Relaxed structures: P-3m1 ZrS2(0001) on P21/m V2O5(001)

2 cells of ZrS2(0001) on 1 of V2O5(001), with [11-20] along [010]; the film is strained by −1.9% and −3.5% in the plane and +2.5% along its normal. The learned potential PET-MAD placed the film on the substrate, for up to three pairs of terminations. DFT then relaxed up to 6 Å on each side of the interface, with the rest of the substrate held and the rest of the film rigid, and the same atoms of each slab alone.

The interface (30 O, 16 S, 12 V and 8 Zr atoms), relaxed in r2SCAN+rVV10:
66
Lattice="3.549 0 0 0 6.2482 0 0 0 57.6" pbc="T T F"
O 2.665 1.88 6.775
O 2.66 5.883 8.157
V 2.663 1.484 8.279
O 0.885 1.509 8.892
O 2.659 3.382 9.021
V 2.659 4.907 9.577
O 0.885 5.21 10.038
O 2.659 0.82 10.52
V 0.884 1.134 10.966
O 0.885 2.663 11.494
O 2.659 4.529 11.666
V 0.884 4.567 12.27
O 0.887 0.152 12.396
O 2.662 1.953 13.767
O 0.887 4.147 13.777
O 2.662 5.948 15.148
V 2.662 1.554 15.292
O 0.887 1.559 15.892
O 2.662 3.425 16.047
V 2.662 4.974 16.578
O 0.887 5.287 17.049
O 2.662 0.85 17.492
V 0.887 1.163 17.963
O 0.887 2.712 18.494
O 2.662 4.577 18.649
V 0.887 4.583 19.249
O 0.887 0.189 19.393
O 2.662 1.99 20.764
O 0.887 4.184 20.774
O 2.662 6.008 22.144
V 2.662 1.61 22.277
O 0.887 1.627 22.878
O 2.661 3.497 23.035
V 2.662 5.033 23.565
O 0.887 5.352 24.037
O 2.662 0.937 24.493
V 0.887 1.244 24.956
O 0.887 2.778 25.498
O 2.662 4.655 25.638
V 0.888 4.679 26.234
O 0.887 0.281 26.39
O 0.888 4.256 27.737
S 0.882 0.109 30.048
S 2.657 3.209 30.07
Zr 2.657 5.295 31.523
Zr 0.882 2.173 31.556
S 2.657 1.112 33.035
S 0.882 4.257 33.024
S 0.881 0.082 35.968
S 2.655 3.206 35.968
Zr 0.882 2.159 37.457
Zr 2.656 5.283 37.457
S 2.654 1.109 38.944
S 0.88 4.234 38.944
S 0.881 0.082 41.969
S 2.655 3.206 41.969
Zr 0.882 2.159 43.457
Zr 2.656 5.283 43.457
S 2.654 1.109 44.945
S 0.88 4.234 44.945
S 0.878 0.064 47.887
S 2.653 3.188 47.887
Zr 0.878 2.135 49.37
Zr 2.652 5.259 49.37
S 2.654 1.091 50.859
S 0.88 4.215 50.859

The strained slab of P-3m1 ZrS2(0001) alone (16 S and 8 Zr atoms), relaxed in r2SCAN+rVV10:
24
Lattice="3.549 0 0 0 6.2482 0 0 0 34.56" pbc="T T F"
S 0.877 0.112 6.873
S 2.651 3.236 6.873
Zr 0.876 2.184 8.359
Zr 2.651 5.309 8.358
S 2.651 1.137 9.845
S 0.877 4.261 9.844
S 0.879 0.094 12.782
S 2.653 3.218 12.782
Zr 0.88 2.171 14.27
Zr 2.655 5.295 14.27
S 2.652 1.121 15.758
S 0.878 4.245 15.758
S 0.879 0.094 18.782
S 2.653 3.218 18.782
Zr 0.88 2.171 20.271
Zr 2.655 5.295 20.271
S 2.652 1.121 21.758
S 0.878 4.245 21.758
S 0.877 0.076 24.701
S 2.651 3.2 24.701
Zr 0.876 2.146 26.184
Zr 2.65 5.27 26.184
S 2.652 1.103 27.672
S 0.878 4.227 27.672
